Relaxed structures from a DFT study of these cases:
- W in place of one Al atom in the top plane of the Al/Ir-terminated IrAl(110) surface
- W in place of one Al atom 2.2 Å below the Al/Ir-terminated IrAl(110) surface
- W in place of one Al atom 4.4 Å below the Al/Ir-terminated IrAl(110) surface

They can include metastable forms, forms that only their symmetry keeps from distorting, and reference structures, such as a clean host or a free molecule. Many lattices were held, and may come from another functional. Learned potentials proposed many of the starting structures, and made any amorphous part.

A slab (23 Al, 24 Ir and 1 W atoms), relaxed in rev-vdW-DF2 with the first 16 atoms held:
48
Lattice="7.3646 0 0 -2.4549 6.9434 0 0 0 24.1" pbc="T T F"
Al 3.682 0 5.5
Ir 6.137 0.868 5.5
Al 1.227 1.736 5.5
Ir 3.682 2.604 5.5
Al -1.227 3.472 5.5
Ir 1.227 4.34 5.5
Al 3.682 5.207 5.5
Ir -1.227 6.075 5.5
Al 0 0 7.626
Ir 2.455 0.868 7.626
Al 4.91 1.736 7.626
Ir 0 2.604 7.626
Al 2.455 3.472 7.626
Ir 4.91 4.34 7.626
Al 0 5.207 7.626
Ir 2.455 6.075 7.626
Al 3.682 0 9.735
Al 1.229 1.739 9.738
Al -1.228 3.472 9.735
Al 3.681 5.206 9.739
Ir 6.143 0.864 9.761
Ir 3.683 2.604 9.752
Ir 1.227 4.341 9.752
Ir -1.233 6.08 9.761
Al 0.001 0.001 11.909
Ir 2.465 0.879 11.868
Al 4.923 1.728 11.869
Ir 0.008 2.617 11.868
Al 2.456 3.473 11.894
Ir 4.904 4.328 11.869
Al -0.012 5.217 11.869
Ir 2.446 6.066 11.869
Al 3.684 0.001 14.032
Ir 6.113 0.888 13.963
Al 1.202 1.7 14.04
Ir 3.675 2.611 13.992
Al -1.226 3.473 14.032
Ir 1.237 4.334 13.992
Al 3.71 5.246 14.04
Ir -1.2 6.059 13.963
Ir 2.468 0.859 16.055
Ir -0.012 2.613 16.055
Ir 4.926 4.336 16.054
Ir 2.447 6.089 16.054
W 2.457 3.474 16.16
Al 0.002 0.002 16.278
Al 4.89 1.754 16.443
Al 0.025 5.194 16.443

A slab (23 Al, 24 Ir and 1 W atoms), relaxed in rev-vdW-DF2 with the first 16 atoms held:
48
Lattice="7.3646 0 0 -2.4549 6.9434 0 0 0 24.1" pbc="T T F"
Al 3.682 0 5.5
Ir 6.137 0.868 5.5
Al 1.227 1.736 5.5
Ir 3.682 2.604 5.5
Al -1.227 3.472 5.5
Ir 1.227 4.34 5.5
Al 3.682 5.207 5.5
Ir -1.227 6.075 5.5
Al 0 0 7.626
Ir 2.455 0.868 7.626
Al 4.91 1.736 7.626
Ir 0 2.604 7.626
Al 2.455 3.472 7.626
Ir 4.91 4.34 7.626
Al 0 5.207 7.626
Ir 2.455 6.075 7.626
Al 3.683 0.001 9.74
Al 1.234 1.732 9.733
Al -1.227 3.472 9.735
Al 3.677 5.213 9.733
Ir 6.14 0.873 9.759
Ir 3.686 2.608 9.759
Ir 1.225 4.337 9.759
Ir -1.229 6.072 9.759
Al 0.002 0.003 11.886
Ir 2.453 0.873 11.873
Al 4.909 1.734 11.891
Ir 0 2.608 11.872
Al 2.457 3.475 11.886
Ir 4.915 4.34 11.872
Al 0.006 5.215 11.891
Ir 2.461 6.076 11.874
Ir 6.144 0.871 13.968
Ir 3.684 2.61 13.967
Ir 1.233 4.342 13.968
Ir -1.227 6.081 13.968
Al 3.686 0.004 14.072
Al 1.223 1.745 14.06
Al 3.693 5.206 14.06
W -1.224 3.476 14.205
Ir 2.428 0.894 16.056
Ir 2.489 6.059 16.056
Ir 0.029 2.59 16.152
Ir 4.888 4.362 16.152
Al 0.004 0.004 16.408
Al 4.884 1.699 16.391
Al 2.458 3.476 16.408
Al 0.033 5.253 16.391

A slab (23 Al, 24 Ir and 1 W atoms), relaxed in rev-vdW-DF2 with the first 16 atoms held:
48
Lattice="7.3646 0 0 -2.4549 6.9434 0 0 0 24.1" pbc="T T F"
Al 3.682 0 5.5
Ir 6.137 0.868 5.5
Al 1.227 1.736 5.5
Ir 3.682 2.604 5.5
Al -1.227 3.472 5.5
Ir 1.227 4.34 5.5
Al 3.682 5.207 5.5
Ir -1.227 6.075 5.5
Al 0 0 7.626
Ir 2.455 0.868 7.626
Al 4.91 1.736 7.626
Ir 0 2.604 7.626
Al 2.455 3.472 7.626
Ir 4.91 4.34 7.626
Al 0 5.207 7.626
Ir 2.455 6.075 7.626
Al 3.682 0 9.731
Al 1.237 1.749 9.729
Al -1.228 3.471 9.731
Al 3.673 5.194 9.729
Ir 6.139 0.866 9.773
Ir 3.688 2.6 9.778
Ir 1.222 4.344 9.778
Ir -1.23 6.077 9.773
Ir 2.464 0.868 11.887
Al 4.909 1.737 11.924
Ir -0.003 2.613 11.888
Al 2.455 3.472 11.926
Ir 4.914 4.332 11.888
Al 0.001 5.208 11.924
Ir 2.446 6.076 11.887
W 0 0.001 11.99
Ir 6.122 0.88 14.029
Ir 3.692 2.598 13.98
Ir 1.219 4.347 13.98
Ir -1.211 6.065 14.028
Al 3.683 0.001 14.118
Al 1.246 1.762 14.134
Al -1.227 3.473 14.118
Al 3.665 5.183 14.134
Ir 2.461 0.861 16.104
Ir -0.008 2.608 16.104
Ir 4.92 4.338 16.104
Ir 2.45 6.084 16.104
Al 0.001 0.001 16.397
Al 4.881 1.758 16.444
Al 2.456 3.473 16.382
Al 0.031 5.188 16.444
